Rb2HfCl4Br2 (I4/mmm)

Rb2HfCl4Br2 was built from Rb2TiCl4Br2 (Fmmm; itself a constructed crystal) by replacing Ti by Hf.

The DFT code relaxed the cell in r2SCAN, with the DFT code's soft PAW datasets, plane waves to 500 eV, Gaussian smearing of 0.02 eV. That geometry also served for the hybrid HSE06. A copy was also relaxed with PBEsol and the machine-learned potential PET-MAD-S 1.6+D3(BJ).

Computing times, on virtual CPUs of a shared Intel Xeon server
Method | k-points | One run
r2SCAN | 5×5×5 | 3 min on 1 CPU
PBEsol | 5×5×5 | 87 s on 1 CPU
r2SCAN+rVV10+SOC | 5×5×5 | 3.4 min on 2 CPUs
HSE06 | 2×2×2 | 2.1 min on 1 CPU
RS-DDH | 3×3×3 | 3.6 min on 1 CPU
PET-MAD-S 1.6+D3(BJ) | n/a | under 1 s on 1 CPU
One run is the wall time to compute the 9-atom cell from scratch, at fixed geometry with those k-points, plus any analysis of its bands, orbitals and charges, which differs between methods. One run of RS-DDH leaves out the run for its permittivity. Semilocal runs correct the energies, forces and stresses of HSE06 for a coarse k-mesh, and a single run's time leaves them out.

The formation energy's elemental references include the Br2 molecule. The HSE06 k-mesh is coarse, which can put its gap about 0.05 eV off.

Tetragonal, I4/mmm (No. 139), with a = 7.320 Å, c = 10.484 Å
Cl 8h (0.236, 0.236, 0)
Hf 2a (0, 0, 0)
Br 4e (0, 0, 0.2502)
Rb 4d (0, 1/2, 1/4)

Hf has 2 Br at 2.62 and 4 Cl at 2.45 Å.

At 0 K, r2SCAN finds a vibration that is very soft or unstable.

Property | Method and value
Band gap (eV) | r2SCAN gives 4.05, HSE06 gives 4.87, PBEsol gives 3.53
Formation energy (eV/atom) | r2SCAN gives −2.195, PBEsol gives −1.958, PET-MAD-S 1.6+D3(BJ) gives −2.266
Volume per atom (Å³) | r2SCAN gives 31.21, PBEsol gives 30.23, PET-MAD-S 1.6+D3(BJ) gives 29.85
Mean static permittivity | r2SCAN gives 8.0, PBEsol gives 10.0
Long-wavelength refractive index | r2SCAN gives 1.70, PBEsol gives 1.78
Highest TO phonon at Γ (cm⁻¹) | r2SCAN gives 315, PBEsol gives 312, PET-MAD-S 1.6+D3(BJ) gives 323

In r2SCAN the gap is direct; the valence edge is mainly Br p and Cl p; the conduction edge is mainly Hf d. The hybrid RS-DDH in a DFT program disagrees on the band gap, giving 6.33 eV.